Relaxed surfaces of RhBi25Li2Mg24Na26 (P2)

Miller indices refer to the conventional cell with roughly a = 16.8 Å, b = 7.8 Å, c = 16.8 Å, beta = 89.7°. A slab's termination, or an adsorbate's site, needn't be the most stable one. Unless it was free, the lattice is the bulk crystal's, which may come from another functional.

A (010) slab (25 Bi, 2 Li, 24 Mg, 26 Na and 1 Rh atoms, net moment 1 μB), relaxed in r2SCAN+rVV10 with the first 26 atoms held:
78
Lattice="16.7815 0 0 -0.0943 16.7446 0 0 0 20.3913" pbc="T T F"
Mg 15.04 1.156 10.14
Mg 1.647 15.588 10.14
Mg 8.391 0 10.191
Mg 11.671 0.652 10.241
Mg 4.41 2.528 10.197
Mg 7.705 3.207 10.181
Mg 10.968 3.851 10.177
Mg 14.194 4.458 10.235
Mg 0.607 5.057 10.2
Mg 3.798 5.744 10.153
Mg 7.053 6.423 10.156
Mg 10.295 7.089 10.164
Mg 13.52 7.734 10.173
Mg -0.047 8.372 10.189
Mg 3.167 9.011 10.173
Mg 6.392 9.656 10.164
Mg 9.634 10.322 10.156
Mg 12.889 11 10.153
Mg 16.08 11.687 10.2
Mg 2.493 12.286 10.235
Mg 5.719 12.893 10.177
Mg 8.982 13.538 10.181
Mg 12.277 14.217 10.197
Mg 5.016 16.092 10.241
Li 1.23 1.86 10.254
Li 15.457 14.884 10.254
Na 5.726 4.448 7.531
Na 12.273 5.775 7.543
Na 1.865 7.03 7.539
Na 8.344 8.372 7.527
Na 14.822 9.715 7.539
Na 4.414 10.97 7.543
Na 10.961 12.297 7.531
Na 3.153 0.635 7.643
Na 9.694 1.906 7.554
Na 16.139 3.159 7.642
Na 0.549 13.586 7.642
Na 6.994 14.838 7.554
Na 13.534 16.11 7.643
Bi 6.423 1.266 8.342
Bi 12.962 2.535 8.318
Bi 2.494 3.767 8.288
Bi 9.024 5.134 8.305
Bi 15.454 6.422 8.34
Bi 5.1 7.697 8.301
Bi 11.587 9.047 8.301
Bi 1.233 10.322 8.34
Bi 7.664 11.61 8.305
Bi 14.193 12.977 8.288
Bi 3.725 14.21 8.318
Bi 10.264 15.478 8.342
Rh 0 0 8.574
Bi 9.664 1.948 12.04
Bi 5.753 4.499 12.014
Bi 12.219 5.802 12.028
Bi 1.895 7.059 12.022
Bi 8.344 8.372 12.011
Bi 14.793 9.686 12.022
Bi 4.468 10.942 12.028
Bi 10.934 12.246 12.014
Bi 7.023 14.797 12.04
Bi 3.203 0.618 12.069
Bi 16.101 3.196 12.068
Bi 0.586 13.549 12.068
Bi 13.484 16.126 12.069
Na 0 0 12.789
Na 6.391 1.27 12.825
Na 12.96 2.535 12.847
Na 2.491 3.768 12.805
Na 8.997 5.15 12.799
Na 15.461 6.397 12.818
Na 5.102 7.705 12.791
Na 11.585 9.04 12.791
Na 1.226 10.348 12.818
Na 7.69 11.595 12.799
Na 14.196 12.976 12.805
Na 3.727 14.21 12.847
Na 10.296 15.474 12.825

A (010) slab with CO added as an adsorbate (25 Bi, 1 C, 2 Li, 24 Mg, 26 Na, 1 O and 1 Rh atoms, net moment 1 μB), relaxed in r2SCAN+rVV10 with the first 52 atoms held:
80
Lattice="-0.0943 16.7446 0 -16.7815 0 0 0 0 20.3913" pbc="T T F"
Na -10.39 1.27 6.316
Na -3.821 2.535 6.294
Na -14.291 3.768 6.336
Na -7.785 5.15 6.342
Na -1.321 6.397 6.323
Na -15.555 10.348 6.323
Na -9.091 11.595 6.342
Na -2.585 12.976 6.336
Na -13.055 14.21 6.294
Na -6.486 15.474 6.316
Na 0 0 6.352
Na -11.68 7.705 6.35
Na -5.196 9.04 6.35
Bi -13.578 0.618 7.072
Bi -7.117 1.948 7.101
Bi -0.681 3.196 7.074
Bi -11.028 4.499 7.128
Bi -4.562 5.802 7.113
Bi -14.887 7.059 7.119
Bi -8.438 8.372 7.131
Bi -1.989 9.686 7.119
Bi -12.314 10.942 7.113
Bi -5.848 12.246 7.128
Bi -16.195 13.549 7.074
Bi -9.759 14.797 7.101
Bi -3.298 16.126 7.072
Mg -8.391 0 8.95
Mg -5.11 0.652 8.9
Li -15.551 1.86 8.888
Mg -12.372 2.528 8.944
Mg -2.588 4.458 8.906
Mg -16.175 5.057 8.942
Mg -0.701 11.687 8.942
Mg -14.288 12.286 8.906
Mg -4.504 14.217 8.944
Li -1.325 14.884 8.888
Mg -11.766 16.092 8.9
Mg -1.741 1.156 9.001
Mg -9.076 3.207 8.96
Mg -5.814 3.851 8.964
Mg -12.983 5.744 8.989
Mg -9.729 6.423 8.985
Mg -6.486 7.089 8.977
Mg -3.261 7.734 8.968
Mg -0.047 8.372 8.953
Mg -13.615 9.011 8.968
Mg -10.39 9.656 8.977
Mg -7.147 10.322 8.985
Mg -3.892 11 8.989
Mg -11.062 12.893 8.964
Mg -7.8 13.538 8.96
Mg -15.135 15.588 9.001
Rh -0.214 16.586 10.635
Bi -10.372 1.263 10.794
Bi -3.815 2.536 10.8
Bi -14.259 3.824 10.812
Bi -7.759 5.135 10.836
Bi -1.334 6.441 10.8
Bi -11.666 7.72 10.832
Bi -5.2 9.051 10.84
Bi -15.55 10.328 10.799
Bi -9.124 11.626 10.838
Bi -2.583 12.985 10.838
Bi -13.088 14.231 10.822
Bi -6.506 15.481 10.796
Na -13.868 0.678 11.527
Na -7.09 1.906 11.583
Na -11.08 4.455 11.605
Na -4.514 5.769 11.597
Na -14.891 7.027 11.594
Na -8.445 8.374 11.613
Na -1.962 9.727 11.604
Na -12.372 10.966 11.598
Na -5.81 12.308 11.612
Na -16.262 13.599 11.575
Na -9.783 14.859 11.592
Na -3.153 16.127 11.568
Na -0.635 3.342 11.688
C -0.093 0.748 12.181
O -0.098 1.454 13.128
